Trigonal SrCa3Ni4 from first principles

This crystal was derived from SrCa3Cu4 (P3m1; itself a constructed crystal) by replacing Cu by Ni.

How was it computed?
The DFT code relaxed the cell in r2SCAN, with the DFT code's soft PAW datasets, plane waves to 500 eV, Gaussian smearing of 0.1 eV. A copy was also relaxed with the hybrid HISS and PBEsol.

Computing times, on virtual CPUs of a shared AMD EPYC server
Method | k-points | One run
r2SCAN | 11×11×3 | 1.9 min on 2 CPUs
PBEsol | 11×11×3 | 3.3 min on 1 CPU
r2SCAN+rVV10 | 11×11×3 | 81 s on 2 CPUs
HISS | 9×9×3 | 2.1 min on 16 CPUs
One run is the wall time to compute the 8-atom cell from scratch, at fixed geometry with those k-points, plus any analysis of its bands, orbitals and charges, which differs between methods.

r2SCAN tends to overstate a metal's moments. HISS tends to make a metal's bands too wide and its moments too large, so a GGA is often nearer to measurement. HISS is a doubly range-separated hybrid on PBE, with exact exchange only at middle range. The density of states is a broadened average over interpolated bands, and can be 20% or more from the value at the Fermi level itself. The spins were started parallel, and another order may lie lower.

Where are the atoms?
The crystal is trigonal (P3m1). Its primitive cell in extended XYZ format, in Å:
8
Lattice="3.4429 1.9877 0 -3.4429 1.9877 0 0 0 15.0013" pbc="T T T"
Ca 0 0 3.9
Ca -1.148 1.988 7.497
Ca -1.148 1.988 11.211
Ni 0 0 9.351
Ni -1.148 1.988 2.055
Ni 1.148 1.988 2.052
Ni 1.148 1.988 9.353
Sr 0 0 14.991

What is known of its stability?
At 0 K, the machine-learned potential PET-OMat-S finds no imaginary vibration in a supercell of 32 atoms.

What does the calculation predict?
Property | Method and value
Formation energy (eV/atom) | r2SCAN gives −0.092, PBEsol gives −0.110
Spin moment per atom (μB) | r2SCAN gives 0.07, HISS gives 0.14, PBEsol gives 0.01
Volume per atom (Å³) | r2SCAN gives 25.67, HISS gives 26.61, PBEsol gives 24.83
Bulk modulus (GPa) | r2SCAN gives 32
Density of states at E_F (states/eV per atom) | r2SCAN gives 0.64, HISS gives 0.59, PBEsol gives 0.78
Shear modulus (GPa) | r2SCAN gives 14

It has no band gap in r2SCAN, and the states at the Fermi level are mainly Ni d and Ca s. It has none in HISS either.